Relaxed structures from a DFT study of the reaction N-H* + Hf(NMe2)4 → N-Hf(NMe2)3* + HNMe2 (first ligand exchange) on AlN(10-10), with one NH2 on each top Al and one H on each top N

They can include metastable forms and reference structures, such as a clean host or a free molecule. Learned potentials proposed many of the starting structures, and made any amorphous part.

A slab (Al48C6H53HfN63), relaxed in r2SCAN+rVV10 with the first 72 atoms held:
171
Lattice="10.556 0 0 -4.6852 8.7729 0 0 0 32.5" pbc="T T F"
H 1.182 0.505 6
H 3.919 1.971 6
H 6.657 3.428 6
H -1.161 4.895 6
H 1.577 6.352 6
H 4.315 7.818 6
H 2.739 0.37 6.476
H 5.476 1.83 6.475
H 8.215 3.294 6.476
H 0.396 4.754 6.476
H 3.135 6.218 6.476
H 5.872 7.679 6.476
N 1.778 0.233 6.77
N 4.515 1.695 6.77
N 7.253 3.156 6.771
N -0.566 4.62 6.77
N 2.173 6.081 6.771
N 4.91 7.544 6.77
H 8.093 1.277 7.665
H 0.274 2.738 7.665
H 3.012 4.201 7.665
H 5.75 5.662 7.665
H -2.068 7.125 7.665
H 0.67 8.586 7.665
Al 1.391 0.721 8.49
Al 4.128 2.183 8.49
Al 6.866 3.645 8.49
Al -0.952 5.107 8.49
Al 1.786 6.569 8.49
Al 4.524 8.031 8.49
N 8.298 0.921 8.607
N 0.48 2.384 8.607
N 3.218 3.846 8.607
N 5.956 5.308 8.607
N -1.863 6.77 8.607
N 0.875 8.232 8.607
N 3.023 0.95 9.423
N 5.761 2.412 9.423
N -2.057 3.875 9.423
N 0.681 5.337 9.423
N 3.418 6.799 9.423
N -4.4 8.261 9.423
Al 6.633 0.752 9.457
Al 9.371 2.214 9.457
Al 1.553 3.676 9.457
Al 4.29 5.138 9.457
Al 7.028 6.6 9.457
Al -0.79 8.062 9.457
Al 0.003 0.001 11.213
N 6.924 0.212 11.232
Al 2.741 1.463 11.213
N -0.894 1.674 11.232
Al 5.479 2.925 11.213
N 1.843 3.136 11.232
Al -2.339 4.387 11.213
N 4.581 4.598 11.232
Al 0.398 5.849 11.213
N -3.237 6.06 11.232
Al 3.136 7.311 11.213
N -0.499 7.522 11.232
Al 5.278 0.001 12.131
N 1.648 0.213 12.116
Al 8.016 1.463 12.131
N 4.386 1.676 12.116
Al 0.198 2.925 12.131
N 7.124 3.138 12.116
Al 2.936 4.387 12.131
N -0.694 4.6 12.116
Al 5.673 5.849 12.131
N 2.043 6.062 12.116
Al -2.145 7.311 12.131
N 4.781 7.524 12.116
Al 1.368 0.732 13.902
N 8.296 0.943 13.917
Al 4.108 2.194 13.904
N 0.475 2.408 13.918
Al 6.849 3.66 13.904
N 3.213 3.868 13.919
Al -0.972 5.119 13.911
N 5.954 5.332 13.92
Al 1.763 6.581 13.905
N -1.866 6.791 13.923
Al 4.503 8.04 13.908
N 0.868 8.253 13.917
Al 6.649 0.731 14.811
N 3.016 0.939 14.797
Al -1.172 2.194 14.823
N 5.759 2.407 14.796
Al 1.566 3.658 14.819
N -2.064 3.87 14.813
Al 4.307 5.119 14.819
N 0.673 5.335 14.821
Al -3.51 6.578 14.829
N 3.405 6.787 14.802
Al -0.774 8.038 14.824
N -4.403 8.253 14.8
Al -0.014 0.024 16.575
N 6.914 0.205 16.592
Al 2.721 1.487 16.565
N -0.894 1.682 16.606
Al 5.477 2.952 16.569
N 1.842 3.143 16.604
Al 8.195 4.397 16.595
N 4.592 4.603 16.603
Al 0.39 5.873 16.602
N -3.227 6.058 16.626
Al 3.122 7.329 16.58
N -0.494 7.526 16.626
N 1.659 0.196 17.428
N 4.39 1.669 17.391
N 7.136 3.097 17.443
N -0.69 4.582 17.443
N 4.791 7.499 17.392
Al 5.292 0.015 17.513
Al 0.214 2.898 17.536
Al 2.965 4.353 17.535
Al 5.68 5.842 17.549
N 2.055 6.038 17.469
Al 8.027 1.407 17.56
Al -2.139 7.3 17.556
H 4.148 2.034 18.323
H 4.561 7.899 18.318
H 1.425 0.576 18.357
H 6.919 3.445 18.387
H -0.805 4.851 18.42
H 1.962 6.335 18.447
N 8.315 0.76 19.22
N 3.337 3.755 19.224
N 0.565 2.424 19.255
N 5.961 5.347 19.287
N -1.867 6.993 19.341
N 0.812 8.527 19.36
H 4.294 3.882 19.537
H 9.22 1.08 19.561
H 1.505 2.553 19.611
H 0.146 7.785 19.596
H 6.778 5.786 19.696
H 5.056 0.573 19.784
H -1.734 6.108 19.81
H 5.204 5.507 19.943
H -0.079 2.483 20.032
H 2.75 4.054 19.993
H -2.292 7.622 20.012
H 5.781 8.312 20.471
H 1.098 5.026 20.771
Hf 2.665 8.732 20.885
H 0.257 6.566 20.984
N 2.347 6.682 21.304
C 1.089 5.967 21.356
C 5.76 8.534 21.543
H 5.875 3.372 21.624
H 0.618 0.568 21.733
H 7.566 2.85 21.702
H 3.411 4.878 21.708
N 6.18 1.29 21.907
H 4.085 1.632 21.904
N 9.115 0.117 21.976
H 4.318 6.371 21.996
C 6.568 2.67 22.113
C 3.329 5.92 22.06
H 6.144 7.641 22.071
H -0.098 8.741 22.272
C 4.854 1.021 22.412
H 0.833 5.678 22.388
H 3.062 5.857 23.128
H 6.597 2.928 23.183
C 9.111 0.381 23.402
H 4.771 1.236 23.488
H 8.112 0.669 23.737
H 9.806 1.195 23.665
H 4.736 8.27 23.984

A slab (Al48C6H53HfN63), relaxed in r2SCAN+rVV10 with the first 72 atoms held:
171
Lattice="10.556 0 0 -4.6852 8.7729 0 0 0 32.5" pbc="T T F"
H 1.182 0.505 6
H 3.919 1.971 6
H 6.657 3.428 6
H -1.161 4.895 6
H 1.577 6.352 6
H 4.315 7.818 6
H 2.739 0.37 6.476
H 5.476 1.83 6.475
H 8.215 3.294 6.476
H 0.396 4.754 6.476
H 3.135 6.218 6.476
H 5.872 7.679 6.476
N 1.778 0.233 6.77
N 4.515 1.695 6.77
N 7.253 3.156 6.771
N -0.566 4.62 6.77
N 2.173 6.081 6.771
N 4.91 7.544 6.77
H 8.093 1.277 7.665
H 0.274 2.738 7.665
H 3.012 4.201 7.665
H 5.75 5.662 7.665
H -2.068 7.125 7.665
H 0.67 8.586 7.665
Al 1.391 0.721 8.49
Al 4.128 2.183 8.49
Al 6.866 3.645 8.49
Al -0.952 5.107 8.49
Al 1.786 6.569 8.49
Al 4.524 8.031 8.49
N 8.298 0.921 8.607
N 0.48 2.384 8.607
N 3.218 3.846 8.607
N 5.956 5.308 8.607
N -1.863 6.77 8.607
N 0.875 8.232 8.607
N 3.023 0.95 9.423
N 5.761 2.412 9.423
N -2.057 3.875 9.423
N 0.681 5.337 9.423
N 3.418 6.799 9.423
N -4.4 8.261 9.423
Al 6.633 0.752 9.457
Al 9.371 2.214 9.457
Al 1.553 3.676 9.457
Al 4.29 5.138 9.457
Al 7.028 6.6 9.457
Al -0.79 8.062 9.457
Al 0.003 0.001 11.213
N 6.924 0.212 11.232
Al 2.741 1.463 11.213
N -0.894 1.674 11.232
Al 5.479 2.925 11.213
N 1.843 3.136 11.232
Al -2.339 4.387 11.213
N 4.581 4.598 11.232
Al 0.398 5.849 11.213
N -3.237 6.06 11.232
Al 3.136 7.311 11.213
N -0.499 7.522 11.232
Al 5.278 0.001 12.131
N 1.648 0.213 12.116
Al 8.016 1.463 12.131
N 4.386 1.676 12.116
Al 0.198 2.925 12.131
N 7.124 3.138 12.116
Al 2.936 4.387 12.131
N -0.694 4.6 12.116
Al 5.673 5.849 12.131
N 2.043 6.062 12.116
Al -2.145 7.311 12.131
N 4.781 7.524 12.116
Al 1.367 0.732 13.905
N 8.295 0.942 13.923
Al 4.108 2.192 13.908
N 0.473 2.404 13.917
Al 6.844 3.656 13.903
N 3.215 3.867 13.917
Al -0.972 5.118 13.904
N 5.95 5.332 13.918
Al 1.768 6.584 13.904
N -1.868 6.792 13.919
Al 4.503 8.043 13.911
N 0.874 8.257 13.92
Al 6.651 0.73 14.83
N 3.009 0.939 14.803
Al -1.169 2.19 14.825
N 5.757 2.405 14.801
Al 1.568 3.656 14.812
N 8.491 3.863 14.798
Al 4.304 5.118 14.823
N 0.678 5.331 14.796
Al -3.514 6.582 14.819
N 3.412 6.795 14.813
Al -0.774 8.043 14.819
N -4.407 8.259 14.821
Al -0.005 0.025 16.6
N 6.934 0.211 16.625
Al 2.726 1.481 16.58
N -0.888 1.678 16.627
Al 5.461 2.948 16.576
N 1.834 3.13 16.592
Al 8.197 4.41 16.566
N 4.581 4.607 16.607
Al 0.396 5.877 16.569
N -3.238 6.067 16.604
Al 3.113 7.321 16.594
N -0.489 7.528 16.603
N 4.395 1.65 17.395
N 7.134 3.121 17.431
N -0.69 4.594 17.392
N 2.056 6.022 17.441
N 4.784 7.507 17.441
N 1.66 0.189 17.468
Al 0.212 2.94 17.515
Al 5.689 5.824 17.535
Al -2.115 7.278 17.535
Al 0.6 8.766 17.549
Al 8.024 1.452 17.556
Al 2.947 4.333 17.56
H 4.163 2.053 18.319
H -0.931 4.957 18.325
H 1.562 0.488 18.445
H 6.901 3.501 18.36
H 1.838 6.374 18.384
H 4.669 7.771 18.42
N 3.233 3.689 19.222
N -1.739 6.685 19.225
N 8.305 1.145 19.34
N 6.039 5.36 19.257
N 0.892 8.269 19.285
N 0.425 2.684 19.361
H -0.781 6.813 19.534
H -0.268 1.969 19.607
H 4.136 4.013 19.564
H 6.981 5.478 19.61
H 1.721 8.697 19.682
H 8.46 0.263 19.806
H 0.018 3.524 19.782
H 7.87 1.761 20.017
H 5.397 5.42 20.035
H -2.324 6.983 19.995
H 0.149 8.431 19.955
H 5.387 2.448 20.452
H -3.977 7.947 20.767
Hf 2.277 2.879 20.889
H -0.139 0.712 20.967
N 1.945 0.832 21.322
C 0.688 0.115 21.352
C 5.372 2.657 21.526
H 0.772 6.285 21.6
H 6.113 3.452 21.724
H 2.47 5.79 21.666
H -1.675 7.8 21.718
N 1.112 4.213 21.914
H 3.908 0.521 22.037
H 5.746 1.752 22.041
N 4.049 3.025 21.969
H -0.987 4.524 21.956
C 2.92 0.065 22.082
C 1.481 5.601 22.093
H -0.451 2.869 22.321
H -4.268 8.595 22.38
C -0.198 3.927 22.451
H -2.048 8.76 23.145
H 1.518 5.878 23.158
C 4.055 3.279 23.396
H -0.26 4.147 23.527
H 3.063 3.579 23.738
H 4.763 4.082 23.661
H 4.356 2.388 23.971

A slab (Al48C6H53HfN63), relaxed in r2SCAN+rVV10 with the first 72 atoms held:
171
Lattice="10.556 0 0 -4.6852 8.7729 0 0 0 32.5" pbc="T T F"
H 1.182 0.505 6
H 3.919 1.971 6
H 6.657 3.428 6
H -1.161 4.895 6
H 1.577 6.352 6
H 4.315 7.818 6
H 2.739 0.37 6.476
H 5.476 1.83 6.475
H 8.215 3.294 6.476
H 0.396 4.754 6.476
H 3.135 6.218 6.476
H 5.872 7.679 6.476
N 1.778 0.233 6.77
N 4.515 1.695 6.77
N 7.253 3.156 6.771
N -0.566 4.62 6.77
N 2.173 6.081 6.771
N 4.91 7.544 6.77
H 8.093 1.277 7.665
H 0.274 2.738 7.665
H 3.012 4.201 7.665
H 5.75 5.662 7.665
H -2.068 7.125 7.665
H 0.67 8.586 7.665
Al 1.391 0.721 8.49
Al 4.128 2.183 8.49
Al 6.866 3.645 8.49
Al -0.952 5.107 8.49
Al 1.786 6.569 8.49
Al 4.524 8.031 8.49
N 8.298 0.921 8.607
N 0.48 2.384 8.607
N 3.218 3.846 8.607
N 5.956 5.308 8.607
N -1.863 6.77 8.607
N 0.875 8.232 8.607
N 3.023 0.95 9.423
N 5.761 2.412 9.423
N -2.057 3.875 9.423
N 0.681 5.337 9.423
N 3.418 6.799 9.423
N -4.4 8.261 9.423
Al 6.633 0.752 9.457
Al 9.371 2.214 9.457
Al 1.553 3.676 9.457
Al 4.29 5.138 9.457
Al 7.028 6.6 9.457
Al -0.79 8.062 9.457
Al 0.003 0.001 11.213
N 6.924 0.212 11.232
Al 2.741 1.463 11.213
N -0.894 1.674 11.232
Al 5.479 2.925 11.213
N 1.843 3.136 11.232
Al -2.339 4.387 11.213
N 4.581 4.598 11.232
Al 0.398 5.849 11.213
N -3.237 6.06 11.232
Al 3.136 7.311 11.213
N -0.499 7.522 11.232
Al 5.278 0.001 12.131
N 1.648 0.213 12.116
Al 8.016 1.463 12.131
N 4.386 1.676 12.116
Al 0.198 2.925 12.131
N 7.124 3.138 12.116
Al 2.936 4.387 12.131
N -0.694 4.6 12.116
Al 5.673 5.849 12.131
N 2.043 6.062 12.116
Al -2.145 7.311 12.131
N 4.781 7.524 12.116
Al 1.37 0.732 13.905
N 8.295 0.943 13.918
Al 4.108 2.193 13.906
N 0.476 2.408 13.917
Al 6.846 3.658 13.904
N 3.213 3.867 13.918
Al -0.972 5.118 13.91
N 5.953 5.331 13.918
Al 1.763 6.581 13.905
N -1.864 6.792 13.923
Al 4.503 8.042 13.905
N 0.869 8.254 13.921
Al 6.65 0.732 14.815
N 3.017 0.94 14.805
Al -1.17 2.195 14.822
N 5.756 2.405 14.801
Al 1.566 3.656 14.82
N -2.066 3.869 14.806
Al 4.307 5.118 14.816
N 0.674 5.335 14.818
Al -3.512 6.579 14.823
N 3.407 6.789 14.801
Al -0.773 8.039 14.828
N -4.406 8.254 14.8
Al 10.538 0.026 16.575
N 6.922 0.209 16.601
Al 2.722 1.485 16.577
N -0.89 1.686 16.604
Al 5.473 2.95 16.575
N 1.844 3.141 16.606
Al 8.2 4.4 16.586
N 4.591 4.603 16.6
Al 0.383 5.867 16.599
N -3.229 6.061 16.612
Al 3.126 7.331 16.576
N -0.49 7.528 16.635
N 1.651 0.193 17.423
N 4.392 1.664 17.419
N 7.136 3.101 17.435
N -0.692 4.579 17.435
N 2.057 6.038 17.45
N 4.789 7.496 17.406
Al 5.298 0.017 17.517
Al 0.212 2.912 17.545
Al 2.963 4.353 17.528
Al 5.689 5.842 17.538
Al 8.039 1.419 17.56
Al -2.14 7.296 17.55
H 4.566 7.897 18.333
H 1.436 0.541 18.366
H 4.171 2.048 18.351
H 6.922 3.417 18.388
H -0.902 4.925 18.381
H 1.993 6.305 18.435
N 8.381 0.833 19.236
N 3.34 3.809 19.229
N 0.561 2.442 19.267
N 5.991 5.366 19.268
N -1.861 6.784 19.287
N 0.868 8.506 19.355
H 9.327 1.115 19.497
H 4.277 4.042 19.547
H 1.51 2.487 19.614
H 6.934 5.302 19.625
H 0.862 7.519 19.596
H 4.746 0.128 19.836
H -1.019 7.061 19.766
H -2.621 6.907 19.945
H -0.067 2.607 20.043
H 2.705 4.01 19.99
H 5.393 5.678 20.021
Hf 7.343 0.271 20.936
H 5.773 8.652 20.878
H 1.116 5.335 20.992
H 5.734 3.683 21.369
H 0.306 6.854 21.416
N 2.421 6.99 21.373
H 3.943 1.932 21.535
H 7.419 3.188 21.598
H 3.587 5.224 21.556
C 1.198 6.251 21.609
H 4.484 6.741 21.73
N 6.032 1.619 21.751
C 10.342 0.259 21.899
C 6.393 3.009 21.935
C 3.532 6.253 21.946
H 0.473 1.115 22.007
H 4.419 0.308 22.082
N 8.971 0.625 22.172
C 4.668 1.373 22.154
H 6.021 8.251 22.589
H 1.117 5.922 22.657
H 6.337 3.307 22.994
H 3.452 6.17 23.042
H 4.49 1.666 23.199
C 8.858 1.135 23.524
H -1.078 2.035 23.673
H 7.824 1.397 23.753
H 9.191 0.395 24.269

A slab (Al48C6H53HfN63), relaxed in r2SCAN+rVV10 with the first 72 atoms held:
171
Lattice="10.556 0 0 -4.6852 8.7729 0 0 0 32.5" pbc="T T F"
H 1.182 0.505 6
H 3.92 1.971 6
H 6.657 3.428 6
H -1.161 4.895 6
H 1.577 6.352 6
H 4.315 7.818 6
H 2.739 0.37 6.476
H 5.476 1.83 6.475
H 8.215 3.294 6.476
H 0.396 4.754 6.476
H 3.135 6.218 6.476
H 5.872 7.679 6.476
N 1.778 0.233 6.77
N 4.515 1.695 6.77
N 7.253 3.156 6.77
N -0.566 4.62 6.77
N 2.173 6.081 6.771
N 4.91 7.544 6.77
H 8.093 1.277 7.665
H 0.274 2.738 7.665
H 3.012 4.201 7.665
H 5.75 5.662 7.665
H -2.068 7.125 7.665
H 0.67 8.586 7.665
Al 1.391 0.721 8.49
Al 4.128 2.183 8.49
Al 6.866 3.645 8.49
Al -0.952 5.107 8.49
Al 1.786 6.569 8.49
Al 4.524 8.031 8.49
N 8.298 0.921 8.608
N 0.48 2.384 8.607
N 3.218 3.846 8.607
N 5.956 5.308 8.607
N -1.863 6.77 8.607
N 0.875 8.232 8.607
N 3.023 0.95 9.423
N 5.761 2.412 9.423
N -2.057 3.875 9.423
N 0.681 5.337 9.423
N 3.418 6.799 9.423
N -4.4 8.261 9.423
Al 6.633 0.752 9.457
Al 9.371 2.214 9.457
Al 1.553 3.676 9.457
Al 4.29 5.138 9.457
Al 7.028 6.6 9.457
Al -0.79 8.062 9.457
Al 0.003 0.001 11.213
N 6.924 0.212 11.232
Al 2.741 1.463 11.213
N -0.894 1.674 11.232
Al 5.479 2.925 11.213
N 1.844 3.136 11.232
Al -2.339 4.387 11.213
N 4.581 4.598 11.232
Al 0.398 5.849 11.213
N -3.237 6.06 11.232
Al 3.136 7.311 11.213
N -0.499 7.522 11.232
Al 5.278 0.001 12.131
N 1.648 0.214 12.116
Al 8.016 1.463 12.131
N 4.386 1.676 12.116
Al 0.198 2.925 12.131
N 7.124 3.138 12.116
Al 2.936 4.387 12.131
N -0.694 4.6 12.116
Al 5.673 5.849 12.131
N 2.043 6.062 12.116
Al -2.145 7.311 12.131
N 4.781 7.524 12.116
Al 1.369 0.731 13.909
N 8.296 0.944 13.918
Al 4.105 2.192 13.905
N 0.478 2.406 13.919
Al 6.844 3.657 13.904
N 3.213 3.868 13.919
Al -0.972 5.12 13.905
N 5.952 5.332 13.919
Al 1.765 6.58 13.908
N -1.865 6.795 13.92
Al 4.502 8.043 13.907
N 0.871 8.253 13.92
Al 6.649 0.73 14.816
N 3.014 0.942 14.809
Al -1.166 2.194 14.817
N 5.752 2.403 14.798
Al 1.57 3.655 14.824
N -2.064 3.867 14.8
Al 4.304 5.118 14.819
N 0.673 5.329 14.807
Al -3.512 6.584 14.818
N 3.413 6.793 14.809
Al -0.771 8.043 14.829
N 6.144 8.256 14.815
Al 10.543 0.021 16.596
N 6.942 0.216 16.603
Al 2.729 1.482 16.588
N -0.889 1.681 16.61
Al 5.454 2.944 16.57
N 1.848 3.14 16.613
Al -2.358 4.415 16.569
N 4.58 4.603 16.604
Al 0.384 5.873 16.583
N -3.229 6.074 16.603
Al 3.121 7.327 16.587
N -0.486 7.531 16.619
N 1.653 0.191 17.442
N 4.397 1.65 17.425
N 7.122 3.124 17.41
N -0.696 4.578 17.426
N 2.047 6.038 17.433
Al 8.018 1.463 17.504
Al 0.216 2.917 17.541
Al 5.697 5.822 17.529
Al -2.12 7.299 17.547
N 4.783 7.503 17.458
Al 2.952 4.373 17.553
Al 0.637 8.759 17.569
H 6.884 3.495 18.342
H 1.457 0.536 18.39
H 4.202 1.993 18.374
H -0.91 4.918 18.371
H 1.854 6.427 18.368
H 4.616 7.733 18.445
N 6.07 5.274 19.229
N 8.328 1.165 19.325
N 0.562 2.432 19.272
N 3.309 3.864 19.269
N -1.799 6.78 19.27
N 1.039 8.345 19.286
H 9.332 1.055 19.467
H 1.528 2.546 19.567
H 4.269 3.963 19.582
H 7.011 5.478 19.553
H -0.847 6.781 19.612
H 8.117 2.046 19.795
H 0.163 8.288 19.811
H -0.017 2.75 20.039
H 2.718 4.154 20.038
H 5.432 5.548 19.966
H -2.383 7.09 20.037
H 0.828 5.96 20.788
H 10.285 0.352 20.873
H 6.239 7.483 20.95
Hf 2.336 8.667 20.889
N 4.141 7.613 21.223
C 5.475 8.161 21.369
H 5.446 3.293 21.515
H 4.688 1.696 21.661
H 7.922 3.472 21.785
H 4.926 5.721 21.798
H 3.162 5.83 21.812
C 0.604 6.229 21.828
N 6.778 1.683 21.85
C 5.497 2.326 22.041
H -0.492 6.182 21.955
C 4.075 6.389 22.011
H 8.83 1.995 22.188
N 1.139 7.528 22.155
C 7.869 2.505 22.32
H 5.744 8.308 22.429
H 1.022 5.433 22.469
H 5.294 2.524 23.106
H 4.115 6.588 23.094
H 7.776 2.743 23.39
C 0.87 7.839 23.544
H 5.951 0.05 23.799
H -0.212 7.839 23.758
H 1.326 7.101 24.224

A slab (Al48C6H53HfN63), relaxed in r2SCAN+rVV10 with the first 72 atoms held:
171
Lattice="10.556 0 0 -4.6852 8.7729 0 0 0 32.5" pbc="T T F"
H 1.182 0.505 6
H 3.92 1.971 6
H 6.657 3.428 6
H -1.161 4.895 6
H 1.577 6.352 6
H 4.315 7.818 6
H 2.739 0.37 6.476
H 5.476 1.83 6.475
H 8.215 3.294 6.476
H 0.396 4.754 6.476
H 3.135 6.218 6.476
H 5.872 7.679 6.476
N 1.778 0.233 6.77
N 4.515 1.695 6.77
N 7.253 3.156 6.77
N -0.566 4.62 6.77
N 2.173 6.081 6.771
N 4.91 7.544 6.77
H 8.093 1.277 7.665
H 0.274 2.738 7.665
H 3.012 4.201 7.665
H 5.75 5.662 7.665
H -2.068 7.125 7.665
H 0.67 8.586 7.665
Al 1.391 0.721 8.49
Al 4.128 2.183 8.49
Al 6.866 3.645 8.49
Al -0.952 5.107 8.49
Al 1.786 6.569 8.49
Al 4.524 8.031 8.49
N 8.298 0.921 8.608
N 0.48 2.384 8.607
N 3.218 3.846 8.607
N 5.956 5.308 8.607
N -1.863 6.77 8.607
N 0.875 8.232 8.607
N 3.023 0.95 9.423
N 5.761 2.412 9.423
N -2.057 3.875 9.423
N 0.681 5.337 9.423
N 3.418 6.799 9.423
N -4.4 8.261 9.423
Al 6.633 0.752 9.457
Al 9.371 2.214 9.457
Al 1.553 3.676 9.457
Al 4.29 5.138 9.457
Al 7.028 6.6 9.457
Al -0.79 8.062 9.457
Al 0.003 0.001 11.213
N 6.924 0.212 11.232
Al 2.741 1.463 11.213
N -0.894 1.674 11.232
Al 5.479 2.925 11.213
N 1.844 3.136 11.232
Al -2.339 4.387 11.213
N 4.581 4.598 11.232
Al 0.398 5.849 11.213
N -3.237 6.06 11.232
Al 3.136 7.311 11.213
N -0.499 7.522 11.232
Al 5.278 0.001 12.131
N 1.648 0.214 12.116
Al 8.016 1.463 12.131
N 4.386 1.676 12.116
Al 0.198 2.925 12.131
N 7.124 3.138 12.116
Al 2.936 4.387 12.131
N -0.694 4.6 12.116
Al 5.673 5.849 12.131
N 2.043 6.062 12.116
Al -2.145 7.311 12.131
N 4.781 7.524 12.116
Al 1.37 0.731 13.909
N 8.295 0.944 13.917
Al 4.106 2.194 13.905
N 0.476 2.406 13.92
Al 6.846 3.657 13.906
N 3.213 3.869 13.919
Al -0.974 5.119 13.904
N 5.955 5.332 13.92
Al 1.765 6.58 13.905
N -1.866 6.794 13.922
Al 4.504 8.043 13.906
N 0.869 8.252 13.918
Al 6.648 0.732 14.813
N 3.019 0.944 14.812
Al -1.171 2.193 14.825
N 5.751 2.403 14.8
Al 1.568 3.653 14.821
N -2.062 3.871 14.805
Al 4.31 5.117 14.819
N 0.671 5.329 14.808
Al -3.511 6.582 14.828
N 3.411 6.789 14.803
Al -0.774 8.042 14.823
N -4.408 8.254 14.807
Al 10.543 0.02 16.586
N 6.923 0.212 16.594
Al 2.723 1.483 16.59
N -0.895 1.675 16.611
Al 5.472 2.947 16.576
N 1.848 3.139 16.608
Al 8.19 4.408 16.58
N 4.593 4.599 16.603
Al 0.377 5.871 16.576
N -3.226 6.073 16.62
Al 3.127 7.336 16.574
N -0.493 7.529 16.621
N 1.654 0.195 17.436
N 4.393 1.66 17.444
N 7.133 3.111 17.408
N -0.691 4.58 17.434
N 2.049 6.031 17.412
N 4.787 7.498 17.428
Al 0.213 2.893 17.54
Al 2.967 4.366 17.531
Al 0.621 8.77 17.522
Al 8.023 1.439 17.556
Al 5.69 5.827 17.561
Al -2.133 7.309 17.558
H 6.913 3.511 18.337
H 1.427 0.592 18.362
H 4.258 1.947 18.418
H -0.841 4.842 18.408
H 1.899 6.296 18.384
H 4.576 7.86 18.368
N 0.578 2.375 19.246
N 6.076 5.266 19.242
N 8.185 0.937 19.285
N 3.227 4.055 19.29
N -1.829 7.06 19.345
N 0.979 8.44 19.328
H 1.753 7.792 19.448
H 1.475 2.707 19.591
H 9.119 1.096 19.657
H 3.968 3.515 19.726
H 6.828 5.716 19.744
H 0.164 7.986 19.748
H -1.523 6.221 19.82
H 5.331 5.033 19.883
H -0.084 2.42 20.009
H 2.675 4.479 20.022
H -2.413 7.565 20.001
H 8.387 3.679 20.264
H 3.629 0.674 20.401
Hf 6.888 1.049 20.908
H 3.757 7.095 21.007
C 3.751 1.38 21.224
H 2.909 2.086 21.169
N 5.028 2.076 21.159
C 8.51 3.685 21.352
H -0.979 3.864 21.58
H 7.962 4.565 21.736
H 2.464 6.11 21.729
N 8.037 2.449 21.924
H 4.122 3.843 21.916
C 3.115 6.989 21.887
C 4.984 3.18 22.11
H 5.889 3.783 22.057
N 2.343 8.188 22.111
H 3.614 0.817 22.165
H 3.763 6.745 22.742
H 4.868 2.837 23.154
H 0.763 7.234 23.16
C 1.475 8.069 23.262
H 5.574 0.211 23.403
C 8.235 2.45 23.357
H -1.259 2.58 23.619
H 7.901 1.507 23.794
H 7.683 3.268 23.85
H 2.044 7.899 24.188
